Relaxed structures: P42/nmc Zn3P2(001) on P63/mmc YSF(10-10)

2 cells of Zn3P2(001) on 2 of YSF(10-10), with [100] along [1-210]; the film is strained by +4.5% and +0.7% in the plane and −2.5% along its normal. The learned potential PET-MAD placed the film on the substrate, for up to three pairs of terminations. DFT then relaxed up to 6 Å on each side of the interface, with the rest of the substrate held and the rest of the film rigid, and the same atoms of each slab alone.

The interface (48 F, 64 P, 48 S, 48 Y and 96 Zn atoms), relaxed in r2SCAN+rVV10:
304
Lattice="8.0533 0 0 0 16.708 0 0 0 60.48" pbc="T T F"
F 2.008 4.375 7.324
F 6.035 4.375 7.324
S 0.001 1.467 7.881
S 4.028 1.467 7.881
Y 4.019 4.144 8.235
Y 8.046 4.144 8.235
S 0.004 6.968 8.185
S 4.03 6.968 8.185
Y 2.014 0.692 9.404
Y 6.04 0.692 9.404
Y 2.016 8.198 9.384
Y 6.042 8.198 9.384
F 2.014 12.564 9.433
F 6.04 12.564 9.433
F 2.017 3.252 9.585
F 6.043 3.252 9.585
S 0.004 15.524 10.31
S 4.031 15.524 10.31
F 0.003 4.552 10.399
F 4.029 4.552 10.399
S 0 9.873 10.409
S 4.027 9.873 10.409
Y -0.001 12.713 10.567
Y 4.026 12.713 10.567
Y 2.012 4.185 11.689
Y 6.039 4.185 11.689
S 2.015 6.934 11.727
S 6.042 6.934 11.727
F 2.017 13.079 11.779
F 6.044 13.079 11.779
S 2.013 1.499 11.956
S 6.04 1.499 11.956
F 4.025 4.122 12.76
F 8.052 4.122 12.76
Y 0.002 8.441 12.801
Y 4.029 8.441 12.801
F 0.002 12.199 12.775
F 4.029 12.199 12.775
Y 0.001 16.642 12.814
Y 4.027 16.642 12.814
F 2.013 4.177 13.996
F 6.04 4.177 13.996
S 2.013 9.796 13.996
S 6.04 9.796 13.996
Y 2.013 12.531 13.996
Y 6.04 12.531 13.996
S 2.013 15.266 13.996
S 6.04 15.266 13.996
S 0 1.442 15.158
S 4.027 1.442 15.158
Y 0 4.177 15.158
Y 4.027 4.177 15.158
S 0 6.912 15.158
S 4.027 6.912 15.158
F 0 12.531 15.158
F 4.027 12.531 15.158
Y 2.013 0 16.321
Y 6.04 0 16.321
F 2.013 4.177 16.321
F 6.04 4.177 16.321
Y 2.013 8.354 16.321
Y 6.04 8.354 16.321
F 2.013 12.531 16.321
F 6.04 12.531 16.321
F 0 4.177 17.483
F 4.027 4.177 17.483
S 0 9.796 17.483
S 4.027 9.796 17.483
Y 0 12.531 17.483
Y 4.027 12.531 17.483
S 0 15.266 17.483
S 4.027 15.266 17.483
S 2.013 1.442 18.646
S 6.04 1.442 18.646
Y 2.013 4.177 18.646
Y 6.04 4.177 18.646
S 2.013 6.912 18.646
S 6.04 6.912 18.646
F 2.013 12.531 18.646
F 6.04 12.531 18.646
Y 0 0 19.808
Y 4.027 0 19.808
F 0 4.177 19.808
F 4.027 4.177 19.808
Y 0 8.354 19.808
Y 4.027 8.354 19.808
F 0 12.531 19.808
F 4.027 12.531 19.808
F 2.013 4.177 20.97
F 6.04 4.177 20.97
S 2.013 9.796 20.97
S 6.04 9.796 20.97
Y 2.013 12.531 20.97
Y 6.04 12.531 20.97
S 2.013 15.266 20.97
S 6.04 15.266 20.97
S 0 1.442 22.133
S 4.027 1.442 22.133
Y 0 4.177 22.133
Y 4.027 4.177 22.133
S 0 6.912 22.133
S 4.027 6.912 22.133
F 0 12.531 22.133
F 4.027 12.531 22.133
Y 6.025 0.085 23.339
F 2.004 3.806 23.349
Y 2.023 8.312 23.344
Y 6.034 8.297 23.337
F 1.992 12.296 23.332
F 6.043 12.521 23.331
Y 2.049 0.082 23.353
F 6.044 3.818 23.351
S 4.046 9.807 24.242
F 4.02 4.635 24.348
F 0 4.672 24.363
S 0.005 9.829 24.403
Y 8.04 12.586 24.379
S 0.004 15.321 24.44
S 4.054 15.261 24.353
Y 4.004 12.524 24.468
Y 2.026 4.243 25.557
Y 6.025 4.242 25.564
F 2.079 13.098 25.555
F 5.909 12.691 25.689
S 2.185 1.425 25.792
S 5.944 1.434 25.771
S 5.917 7.037 25.833
S 2.069 7.071 25.854
F 3.63 11.383 26.604
F 0.055 12.379 26.596
Y 0.02 0.045 26.685
F 0.01 4.069 26.687
F 4.018 4.14 26.69
Y 7.957 8.562 26.727
Y 3.942 9.105 26.894
Y 4.109 16.068 26.988
F 4.085 13.786 27.16
Y 2 12.637 27.727
S 6.181 10.054 27.882
Y 6.229 12.739 27.893
S 6.418 15.388 28.094
S 1.651 9.907 28.248
S 1.746 15.331 28.181
F 0.098 12.704 29.011
Zn 3.826 2.11 29.688
Zn 3.818 6.338 29.755
P 4.257 8.475 29.984
P 3.992 12.579 30.038
P 4.245 16.683 30.011
P 4.121 4.215 30.245
Zn 2.901 10.432 30.167
Zn 2.892 14.719 30.163
Zn 5.85 0.063 31.683
Zn 2.58 0.2 31.698
Zn 2.603 8.268 31.716
Zn 5.837 8.427 31.687
Zn 5.644 12.51 31.793
Zn 5.753 4.142 31.941
Zn 2.585 4.133 32.014
Zn 2.534 12.519 31.986
P 2.077 14.715 32.716
P 6.178 14.664 32.706
P 6.23 2.051 32.84
P 2.087 6.302 32.843
P 6.21 6.338 32.752
P 2.077 10.375 32.762
P 6.189 10.457 32.766
P 2.074 2.06 32.946
Zn 0.082 5.805 33.943
Zn 4.183 5.929 33.946
Zn 0.079 14.156 33.887
Zn 4.148 14.322 33.919
Zn 4.198 2.271 34.045
Zn 4.158 10.633 33.977
Zn 0.08 10.737 34.014
Zn 0.075 2.331 34.139
Zn 6.182 16.456 34.506
Zn 2.089 16.666 34.538
Zn 2.089 7.992 34.634
Zn 6.187 8.05 34.552
P 4.151 4.171 35.518
P 4.138 12.53 35.484
P 0.12 4.186 35.611
P 4.147 8.384 35.557
P 0.12 12.54 35.611
P 4.147 16.704 35.56
P 0.096 -0.001 35.66
P 0.101 8.391 35.663
Zn 2.166 4.183 36.698
Zn 6.127 4.184 36.697
Zn 2.166 12.537 36.698
Zn 6.127 12.538 36.697
Zn 4.144 6.557 37.048
Zn 4.144 14.911 37.048
Zn 4.151 1.813 37.055
Zn 4.151 10.167 37.055
Zn 0.124 1.822 37.165
Zn 0.118 6.551 37.163
Zn 0.124 10.176 37.165
Zn 0.118 14.905 37.163
P 2.17 2.159 38.337
P 6.131 2.16 38.338
P 2.166 6.212 38.334
P 6.124 6.212 38.333
P 2.17 10.513 38.337
P 6.131 10.514 38.338
P 2.166 14.566 38.334
P 6.124 14.566 38.333
Zn 1.891 0.008 39.46
Zn 6.403 0.007 39.458
Zn 1.891 8.362 39.46
Zn 6.403 8.361 39.458
Zn 1.882 4.186 39.601
Zn 6.412 4.188 39.602
Zn 1.882 12.54 39.601
Zn 6.412 12.542 39.602
Zn 4.149 2.133 39.989
Zn 4.144 6.243 39.986
Zn 4.149 10.487 39.989
Zn 4.144 14.597 39.986
P 0.12 0.009 41.032
P 4.148 0.011 41.006
P 0.12 8.363 41.032
P 4.148 8.365 41.006
P 4.147 4.189 41.134
P 4.147 12.543 41.134
P 0.121 4.188 41.161
P 0.121 12.542 41.161
Zn 0.117 2.064 42.178
Zn 0.12 6.309 42.181
Zn 0.117 10.418 42.178
Zn 0.12 14.663 42.181
Zn 2.386 0.01 42.566
Zn 5.908 0.008 42.568
Zn 2.386 8.364 42.566
Zn 5.908 8.362 42.568
Zn 2.378 4.186 42.71
Zn 5.916 4.187 42.709
Zn 2.378 12.54 42.71
Zn 5.916 12.541 42.709
P 2.1 2.036 43.831
P 6.194 2.037 43.83
P 2.1 6.338 43.832
P 6.193 6.336 43.834
P 2.1 10.39 43.831
P 6.194 10.391 43.83
P 2.1 14.692 43.832
P 6.193 14.69 43.834
Zn 4.146 2.373 45.002
Zn 4.147 6.002 45.007
Zn 4.146 10.727 45.002
Zn 4.147 14.356 45.007
Zn 0.119 2.385 45.113
Zn 0.122 5.992 45.119
Zn 0.119 10.739 45.113
Zn 0.122 14.346 45.119
Zn 2.101 0.009 45.47
Zn 6.192 0.008 45.47
Zn 2.101 8.363 45.47
Zn 6.192 8.362 45.47
P 4.146 4.186 46.523
P 4.146 12.54 46.523
P 4.146 0.012 46.557
P 0.12 4.186 46.632
P 4.146 8.366 46.557
P 0.12 12.54 46.632
P 0.119 0.011 46.665
P 0.119 8.365 46.665
Zn 6.124 4.149 47.667
Zn 2.17 4.165 47.668
Zn 2.17 12.52 47.668
Zn 6.124 12.503 47.667
Zn 4.146 6.59 48.13
Zn 4.146 14.944 48.13
Zn 4.152 1.765 48.153
Zn 0.128 1.856 48.168
Zn 0.119 6.503 48.153
Zn 4.152 10.119 48.153
Zn 0.128 10.21 48.168
Zn 0.119 14.857 48.153
P 2.18 2.158 49.374
P 6.127 2.169 49.371
P 2.175 6.205 49.358
P 6.119 6.206 49.356
P 2.18 10.512 49.374
P 6.127 10.523 49.371
P 2.175 14.559 49.358
P 6.119 14.56 49.356
Zn 1.778 0 50.181
Zn 6.505 0.005 50.171
Zn 1.778 8.354 50.181
Zn 6.505 8.359 50.171
Zn 1.771 4.188 50.459
Zn 6.538 4.198 50.464
Zn 1.771 12.542 50.459
Zn 6.538 12.552 50.464
P 0.11 0.017 51.887
P 0.11 8.371 51.887
P 0.134 4.196 52.146
P 0.134 12.55 52.146
Zn 0.085 2.068 52.652
Zn 0.082 6.322 52.656
Zn 0.085 10.422 52.652
Zn 0.082 14.676 52.656

The strained slab of P42/nmc Zn3P2(001) alone (64 P and 96 Zn atoms), relaxed in r2SCAN+rVV10:
160
Lattice="8.0533 0 0 0 16.708 0 0 0 38.4" pbc="T T F"
Zn 4.114 2.178 7.594
Zn 4.114 6.315 7.627
Zn 4.114 10.532 7.594
Zn 4.114 14.669 7.628
P 4.136 0.072 8.169
P 4.135 8.426 8.169
P 4.128 4.242 8.308
P 4.129 12.596 8.309
Zn 2.496 0.107 9.873
Zn 5.775 0.105 9.874
Zn 2.496 8.461 9.873
Zn 5.774 8.459 9.874
Zn 2.507 4.149 10.045
Zn 5.756 4.149 10.04
Zn 2.507 12.503 10.045
Zn 5.756 12.503 10.042
P 2.088 6.349 10.857
P 6.184 6.346 10.855
P 2.088 14.703 10.857
P 6.185 14.7 10.856
P 2.065 2.089 10.985
P 6.196 2.09 10.984
P 2.065 10.443 10.984
P 6.195 10.443 10.984
Zn 0.11 5.775 11.993
Zn 4.136 5.902 12.016
Zn 0.11 14.129 11.993
Zn 4.136 14.256 12.016
Zn 0.104 2.307 12.245
Zn 4.131 2.266 12.155
Zn 4.13 10.62 12.155
Zn 0.104 10.661 12.245
Zn 2.087 7.957 12.731
Zn 6.179 7.958 12.729
Zn 2.087 16.312 12.731
Zn 6.179 16.31 12.73
P 4.134 4.189 13.63
P 4.134 12.543 13.63
P 4.134 0.037 13.675
P 0.108 4.209 13.731
P 4.133 8.391 13.675
P 0.108 12.563 13.731
P 0.106 0.043 13.776
P 0.106 8.397 13.776
Zn 2.154 4.206 14.818
Zn 6.116 4.207 14.817
Zn 2.154 12.56 14.818
Zn 6.116 12.561 14.817
Zn 4.14 1.836 15.175
Zn 4.132 6.58 15.168
Zn 4.14 10.19 15.175
Zn 4.132 14.934 15.168
Zn 0.112 1.845 15.285
Zn 0.106 6.574 15.283
Zn 0.112 10.199 15.285
Zn 0.106 14.928 15.283
P 2.158 2.182 16.457
P 6.119 2.183 16.458
P 2.154 6.235 16.454
P 6.112 6.235 16.453
P 2.158 10.536 16.457
P 6.119 10.537 16.458
P 2.154 14.589 16.454
P 6.112 14.589 16.453
Zn 1.879 0.031 17.58
Zn 6.391 0.03 17.578
Zn 1.879 8.385 17.58
Zn 6.391 8.384 17.578
Zn 1.87 4.209 17.721
Zn 6.4 4.211 17.722
Zn 1.87 12.563 17.721
Zn 6.4 12.565 17.722
Zn 4.138 2.156 18.108
Zn 4.133 6.266 18.105
Zn 4.138 10.51 18.108
Zn 4.133 14.62 18.105
P 4.136 0.034 19.126
P 4.136 8.388 19.126
P 0.108 0.032 19.152
P 0.108 8.386 19.152
P 0.109 4.211 19.281
P 4.135 4.212 19.254
P 0.109 12.565 19.281
P 4.135 12.566 19.254
Zn 0.106 2.087 20.298
Zn 0.109 6.332 20.301
Zn 0.106 10.441 20.298
Zn 0.109 14.686 20.301
Zn 2.374 0.033 20.686
Zn 5.896 0.03 20.688
Zn 2.374 8.386 20.686
Zn 5.896 8.384 20.688
Zn 2.366 4.209 20.83
Zn 5.904 4.21 20.829
Zn 2.366 12.563 20.83
Zn 5.904 12.564 20.829
P 2.088 2.059 21.951
P 6.182 2.06 21.95
P 2.088 6.361 21.952
P 6.181 6.359 21.954
P 2.088 10.413 21.951
P 6.182 10.414 21.95
P 2.088 14.715 21.952
P 6.181 14.713 21.954
Zn 4.135 2.396 23.122
Zn 4.135 6.025 23.127
Zn 4.135 10.749 23.122
Zn 4.135 14.379 23.127
Zn 0.107 2.408 23.233
Zn 0.11 6.015 23.239
Zn 0.107 10.762 23.233
Zn 0.11 14.369 23.239
Zn 2.089 0.032 23.59
Zn 6.18 0.031 23.59
Zn 2.089 8.386 23.59
Zn 6.18 8.385 23.59
P 4.134 4.209 24.643
P 4.134 12.563 24.643
P 4.135 0.035 24.677
P 4.135 8.389 24.677
P 0.107 0.034 24.785
P 0.108 4.209 24.752
P 0.107 8.388 24.785
P 0.108 12.563 24.752
Zn 2.158 4.188 25.788
Zn 6.112 4.172 25.787
Zn 2.158 12.542 25.788
Zn 6.112 12.526 25.787
Zn 4.141 1.788 26.273
Zn 0.116 1.879 26.288
Zn 0.107 6.526 26.273
Zn 4.135 6.612 26.25
Zn 4.141 10.142 26.273
Zn 0.116 10.233 26.288
Zn 0.107 14.88 26.273
Zn 4.135 14.966 26.25
P 2.168 2.181 27.494
P 6.115 2.192 27.491
P 2.163 6.228 27.478
P 6.107 6.229 27.476
P 2.168 10.535 27.494
P 6.115 10.546 27.491
P 2.163 14.582 27.478
P 6.107 14.583 27.476
Zn 1.766 0.023 28.301
Zn 6.494 0.028 28.291
Zn 1.766 8.377 28.301
Zn 6.494 8.382 28.291
Zn 1.759 4.21 28.579
Zn 6.526 4.221 28.584
Zn 1.759 12.565 28.579
Zn 6.526 12.575 28.584
P 0.098 0.04 30.007
P 0.098 8.394 30.007
P 0.122 4.219 30.266
P 0.122 12.573 30.266
Zn 0.073 2.091 30.772
Zn 0.071 6.345 30.776
Zn 0.073 10.445 30.772
Zn 0.071 14.699 30.776

The interface (48 F, 64 P, 48 S, 48 Y and 96 Zn atoms), relaxed in r2SCAN+rVV10:
304
Lattice="8.0533 0 0 0 16.708 0 0 0 60.48" pbc="T T F"
F 2.008 4.375 7.783
F 6.035 4.375 7.783
S 0.001 1.467 8.34
S 4.028 1.467 8.34
S 0.004 6.968 8.644
S 4.03 6.968 8.644
Y 4.019 4.144 8.693
Y 8.046 4.144 8.693
Y 2.016 8.198 9.843
Y 6.042 8.198 9.843
Y 2.014 0.692 9.863
Y 6.04 0.692 9.863
F 2.014 12.564 9.892
F 6.04 12.564 9.892
F 2.017 3.252 10.044
F 6.043 3.252 10.044
S 0.004 15.524 10.769
S 4.031 15.524 10.769
F 0.003 4.552 10.858
F 4.029 4.552 10.858
S 0 9.873 10.868
S 4.027 9.873 10.868
Y -0.001 12.713 11.026
Y 4.026 12.713 11.026
Y 2.012 4.185 12.148
Y 6.039 4.185 12.148
S 2.015 6.934 12.186
S 6.042 6.934 12.186
F 2.017 13.079 12.238
F 6.044 13.079 12.238
S 2.013 1.499 12.415
S 6.04 1.499 12.415
F 4.025 4.122 13.219
F 8.052 4.122 13.219
F 0.002 12.199 13.234
F 4.029 12.199 13.234
Y 0.002 8.441 13.26
Y 4.029 8.441 13.26
Y 0.001 16.642 13.273
Y 4.027 16.642 13.273
F 2.013 4.177 14.455
F 6.04 4.177 14.455
S 2.013 9.796 14.455
S 6.04 9.796 14.455
Y 2.013 12.531 14.455
Y 6.04 12.531 14.455
S 2.013 15.266 14.455
S 6.04 15.266 14.455
S 0 1.442 15.617
S 4.027 1.442 15.617
Y 0 4.177 15.617
Y 4.027 4.177 15.617
S 0 6.912 15.617
S 4.027 6.912 15.617
F 0 12.531 15.617
F 4.027 12.531 15.617
Y 2.013 0 16.78
Y 6.04 0 16.78
F 2.013 4.177 16.78
F 6.04 4.177 16.78
Y 2.013 8.354 16.78
Y 6.04 8.354 16.78
F 2.013 12.531 16.78
F 6.04 12.531 16.78
F 0 4.177 17.942
F 4.027 4.177 17.942
S 0 9.796 17.942
S 4.027 9.796 17.942
Y 0 12.531 17.942
Y 4.027 12.531 17.942
S 0 15.266 17.942
S 4.027 15.266 17.942
S 2.013 1.442 19.105
S 6.04 1.442 19.105
Y 2.013 4.177 19.105
Y 6.04 4.177 19.105
S 2.013 6.912 19.105
S 6.04 6.912 19.105
F 2.013 12.531 19.105
F 6.04 12.531 19.105
Y 0 0 20.267
Y 4.027 0 20.267
F 0 4.177 20.267
F 4.027 4.177 20.267
Y 0 8.354 20.267
Y 4.027 8.354 20.267
F 0 12.531 20.267
F 4.027 12.531 20.267
F 2.013 4.177 21.429
F 6.04 4.177 21.429
S 2.013 9.796 21.429
S 6.04 9.796 21.429
Y 2.013 12.531 21.429
Y 6.04 12.531 21.429
S 2.013 15.266 21.429
S 6.04 15.266 21.429
S 0 1.442 22.592
S 4.027 1.442 22.592
Y 0 4.177 22.592
Y 4.027 4.177 22.592
S 0 6.912 22.592
S 4.027 6.912 22.592
F 0 12.531 22.592
F 4.027 12.531 22.592
F 2.026 12.246 23.746
F 6.054 12.26 23.717
Y 1.982 0.026 23.785
Y 6.059 0.011 23.783
F 1.999 4.567 23.789
F 6.038 4.551 23.795
Y 1.97 8.302 23.777
Y 6.055 8.321 23.772
F 4.011 3.728 24.792
F 8.047 3.673 24.777
S 3.996 9.757 24.804
Y 4.059 12.479 24.835
S 4.006 15.23 24.805
Y 0.088 12.498 24.933
S 0.006 15.27 24.924
S 8.039 9.738 25.001
Y 2 4.145 25.992
Y 6.017 4.142 26.004
F 2.101 12.849 26.027
F 6.126 12.758 25.964
S 1.986 1.394 26.218
S 5.973 1.407 26.197
S 1.974 6.889 26.181
S 5.934 6.883 26.153
F 4.082 11.971 27.035
F 3.995 4.258 27.124
F 8.036 4.337 27.062
Y 3.961 8.53 27.131
Y 3.989 16.465 27.148
F 0.136 12.375 27.343
Y 7.939 8.288 27.402
Y 7.977 16.633 27.386
S 5.961 15.119 28.08
S 5.925 9.793 28.242
Y 6.057 12.446 28.155
S 1.945 9.795 28.342
Y 2.353 12.474 28.388
S 2.001 15.163 28.432
F 4.316 12.908 29.283
Zn 0.308 10.293 30.069
Zn 0.255 14.627 30.067
P 7.609 0.109 30.33
P 7.733 4.082 30.43
P 7.678 8.087 30.354
F 2.425 12.079 30.518
P 7.574 12.459 30.536
Zn 0.539 2.068 31.035
Zn 0.567 6.096 31.021
Zn 6.037 8.198 32.023
Zn 5.998 16.662 32.02
Zn 1.314 12.434 32.145
Zn 1.178 16.52 32.12
Zn 6.16 4.109 32.203
Zn 1.215 8.315 32.165
Zn 5.949 12.479 32.2
Zn 1.144 4.086 32.504
P 5.605 1.977 33.147
P 5.59 10.291 33.069
P 5.586 14.614 33.119
P 5.611 6.203 33.169
P 1.571 10.324 33.243
P 1.588 14.536 33.219
P 1.612 1.905 33.3
P 1.623 6.233 33.322
Zn 3.635 10.749 34.261
Zn 7.553 10.752 34.336
Zn 3.631 14.247 34.338
Zn 3.675 2.344 34.355
Zn 3.686 5.922 34.412
Zn 7.572 14.205 34.373
Zn 7.562 2.245 34.483
Zn 7.57 5.977 34.502
Zn 5.604 16.602 34.839
Zn 5.596 8.482 34.86
Zn 1.545 8.588 35.021
Zn 1.558 16.48 34.959
P 3.583 4.094 35.912
P 3.59 12.452 35.885
P 7.61 4.089 35.996
P 3.593 8.258 35.959
P 7.573 8.253 36.031
P 7.61 12.443 35.996
P 3.601 16.623 35.961
P 7.587 16.627 36.026
Zn 1.602 4.086 37.083
Zn 5.564 4.087 37.082
Zn 1.602 12.44 37.083
Zn 5.564 12.441 37.082
Zn 3.588 1.716 37.44
Zn 3.58 6.46 37.433
Zn 3.588 10.07 37.44
Zn 3.58 14.814 37.433
Zn 7.613 1.725 37.55
Zn 7.608 6.454 37.548
Zn 7.613 10.079 37.55
Zn 7.608 14.808 37.548
P 1.606 2.062 38.722
P 5.568 2.063 38.723
P 1.602 6.115 38.719
P 5.56 6.115 38.718
P 1.606 10.416 38.722
P 5.568 10.417 38.723
P 1.602 14.469 38.719
P 5.56 14.469 38.718
Zn 1.327 8.265 39.845
Zn 5.84 8.264 39.843
Zn 1.327 16.619 39.845
Zn 5.84 16.618 39.843
Zn 1.318 4.089 39.985
Zn 5.849 4.091 39.986
Zn 1.318 12.443 39.985
Zn 5.849 12.445 39.986
Zn 3.586 2.036 40.373
Zn 3.581 6.146 40.37
Zn 3.586 10.39 40.373
Zn 3.581 14.5 40.37
P 3.584 8.268 41.391
P 7.61 8.266 41.417
P 3.584 16.622 41.391
P 7.61 16.62 41.417
P 3.583 4.091 41.519
P 7.611 4.091 41.546
P 3.583 12.445 41.519
P 7.611 12.445 41.546
Zn 7.607 1.967 42.563
Zn 7.61 6.212 42.566
Zn 7.607 10.321 42.563
Zn 7.61 14.566 42.566
Zn 1.822 8.267 42.951
Zn 5.344 8.264 42.953
Zn 1.822 16.62 42.951
Zn 5.344 16.619 42.953
Zn 1.814 4.089 43.095
Zn 5.352 4.09 43.094
Zn 1.814 12.443 43.095
Zn 5.352 12.444 43.094
P 1.536 1.938 44.216
P 5.63 1.94 44.215
P 1.537 6.241 44.217
P 5.63 6.239 44.219
P 1.536 10.293 44.216
P 5.63 10.294 44.215
P 1.537 14.595 44.217
P 5.63 14.593 44.219
Zn 3.583 2.275 45.387
Zn 3.583 5.905 45.392
Zn 3.583 10.629 45.387
Zn 3.583 14.259 45.392
Zn 7.609 2.288 45.498
Zn 7.612 5.895 45.504
Zn 7.609 10.642 45.498
Zn 7.612 14.249 45.504
Zn 1.537 8.266 45.855
Zn 5.628 8.265 45.855
Zn 1.537 16.62 45.855
Zn 5.628 16.619 45.855
P 3.582 4.089 46.908
P 3.583 8.268 46.942
P 3.582 12.443 46.908
P 3.583 16.622 46.942
P 7.61 4.089 47.017
P 7.609 8.268 47.05
P 7.61 12.443 47.017
P 7.609 16.622 47.05
Zn 1.591 4.078 48.088
Zn 5.575 4.088 48.089
Zn 1.591 12.432 48.088
Zn 5.575 12.442 48.089
Zn 3.58 6.43 48.449
Zn 3.58 14.784 48.449
Zn 3.592 1.748 48.45
Zn 3.592 10.101 48.45
Zn 7.605 1.687 48.58
Zn 7.597 6.485 48.571
Zn 7.605 10.04 48.58
Zn 7.597 14.839 48.571
P 1.573 2.066 49.734
P 5.598 2.064 49.743
P 1.561 6.118 49.727
P 5.588 6.115 49.739
P 1.573 10.42 49.734
P 5.598 10.418 49.743
P 1.561 14.472 49.727
P 5.588 14.469 49.739
Zn 1.995 8.26 50.693
Zn 5.159 8.269 50.698
Zn 1.995 16.614 50.693
Zn 5.159 16.623 50.698
Zn 1.959 4.104 50.921
Zn 5.196 4.09 50.927
Zn 5.196 12.444 50.927
Zn 1.959 12.458 50.921
Zn 3.537 2.036 51.633
Zn 3.537 10.39 51.633
Zn 3.565 6.154 51.66
Zn 3.565 14.508 51.66
P 3.576 8.276 52.504
P 3.576 16.63 52.504
P 3.579 4.091 52.682
P 3.579 12.445 52.682

The strained slab of P42/nmc Zn3P2(001) alone (64 P and 96 Zn atoms), relaxed in r2SCAN+rVV10:
160
Lattice="8.0533 0 0 0 16.708 0 0 0 35.84" pbc="T T F"
P 7.574 8.212 6.707
P 7.568 16.568 6.707
Zn 7.052 10.375 6.839
Zn 7.036 2.02 6.859
P 7.593 4.176 6.888
P 7.599 12.532 6.889
Zn 6.633 6.207 7.357
Zn 6.634 14.561 7.356
Zn 1.049 8.315 8.494
Zn 1.047 16.667 8.492
Zn 6.068 0.064 8.599
Zn 6.077 8.423 8.597
Zn 1.052 4.039 8.688
Zn 1.055 12.392 8.691
Zn 6.126 3.958 8.785
Zn 6.127 12.309 8.78
P 1.549 6.232 9.546
P 1.55 14.587 9.546
P 1.539 1.951 9.631
P 5.585 6.209 9.631
P 1.543 10.305 9.633
P 5.585 14.562 9.63
P 5.523 1.961 9.792
P 5.527 10.315 9.793
Zn 3.521 5.71 10.655
Zn 3.522 14.066 10.657
Zn 7.643 5.808 10.838
Zn 7.643 14.162 10.837
Zn 3.469 2.208 10.891
Zn 7.629 2.202 10.945
Zn 3.474 10.562 10.891
Zn 7.631 10.556 10.946
Zn 1.573 7.994 11.33
Zn 1.574 16.351 11.329
Zn 5.616 8.119 11.387
Zn 5.617 16.48 11.386
P 3.571 4.093 12.346
P 3.571 12.448 12.347
P 7.601 4.084 12.447
P 3.579 8.263 12.408
P 7.601 12.438 12.447
P 3.579 16.617 12.408
P 7.636 8.253 12.474
P 7.637 16.607 12.474
Zn 1.593 4.081 13.534
Zn 5.555 4.082 13.533
Zn 1.593 12.435 13.534
Zn 5.555 12.435 13.533
Zn 3.579 1.711 13.891
Zn 3.571 6.455 13.884
Zn 3.579 10.065 13.891
Zn 3.571 14.809 13.884
Zn 7.605 1.72 14.001
Zn 7.599 6.449 13.999
Zn 7.605 10.074 14.001
Zn 7.599 14.803 13.999
P 1.597 2.057 15.173
P 5.559 2.058 15.174
P 1.593 6.11 15.17
P 5.552 6.109 15.169
P 1.597 10.411 15.173
P 5.559 10.412 15.174
P 1.593 14.464 15.17
P 5.552 14.463 15.169
Zn 1.319 8.26 16.296
Zn 5.831 8.259 16.294
Zn 1.319 16.614 16.296
Zn 5.831 16.613 16.294
Zn 1.31 4.084 16.436
Zn 5.84 4.085 16.438
Zn 1.31 12.438 16.436
Zn 5.84 12.44 16.438
Zn 3.577 2.03 16.824
Zn 3.572 6.14 16.822
Zn 3.577 10.384 16.824
Zn 3.572 14.494 16.822
P 3.575 8.262 17.842
P 3.575 16.616 17.842
P 7.601 8.261 17.868
P 7.601 16.614 17.868
P 3.575 4.086 17.97
P 7.602 4.085 17.997
P 3.575 12.44 17.97
P 7.602 12.44 17.997
Zn 7.598 1.962 19.014
Zn 7.601 6.207 19.017
Zn 7.598 10.316 19.014
Zn 7.601 14.561 19.017
Zn 1.814 8.261 19.402
Zn 5.336 8.259 19.404
Zn 1.814 16.615 19.402
Zn 5.336 16.613 19.404
Zn 1.806 4.084 19.546
Zn 5.343 4.085 19.545
Zn 1.806 12.438 19.546
Zn 5.343 12.439 19.545
P 1.528 1.933 20.668
P 5.622 1.935 20.666
P 1.528 6.236 20.668
P 5.621 6.234 20.67
P 1.528 10.287 20.668
P 5.622 10.289 20.666
P 1.528 14.59 20.668
P 5.621 14.588 20.67
Zn 3.574 2.27 21.838
Zn 3.575 5.9 21.843
Zn 3.574 10.624 21.838
Zn 3.575 14.254 21.843
Zn 7.6 2.283 21.949
Zn 7.6 10.637 21.949
Zn 7.603 5.89 21.955
Zn 7.603 14.244 21.955
Zn 1.528 8.261 22.306
Zn 5.62 8.26 22.306
Zn 1.528 16.615 22.306
Zn 5.62 16.614 22.306
P 3.574 4.084 23.359
P 3.574 8.263 23.393
P 3.574 12.438 23.359
P 3.574 16.617 23.393
P 7.601 4.084 23.468
P 7.6 8.262 23.501
P 7.601 12.438 23.468
P 7.6 16.616 23.501
Zn 1.583 4.072 24.539
Zn 5.566 4.083 24.54
Zn 1.583 12.427 24.539
Zn 5.566 12.437 24.54
Zn 3.584 1.742 24.901
Zn 3.571 6.425 24.9
Zn 3.584 10.096 24.901
Zn 3.571 14.779 24.9
Zn 7.597 1.681 25.031
Zn 7.588 6.48 25.022
Zn 7.597 10.035 25.031
Zn 7.588 14.834 25.022
P 1.564 2.061 26.185
P 5.589 2.059 26.194
P 1.553 6.113 26.178
P 5.58 6.11 26.19
P 1.564 10.415 26.185
P 5.589 10.413 26.194
P 1.553 14.467 26.178
P 5.58 14.464 26.19
Zn 1.987 8.255 27.144
Zn 5.15 8.264 27.149
Zn 1.987 16.609 27.144
Zn 5.15 16.618 27.149
Zn 1.95 4.099 27.372
Zn 5.187 4.084 27.378
Zn 5.187 12.438 27.378
Zn 1.95 12.453 27.372
Zn 3.528 2.03 28.084
Zn 3.557 6.149 28.111
Zn 3.528 10.384 28.084
Zn 3.557 14.503 28.111
P 3.567 8.271 28.954
P 3.567 16.625 28.954
P 3.571 4.086 29.133
P 3.571 12.44 29.133
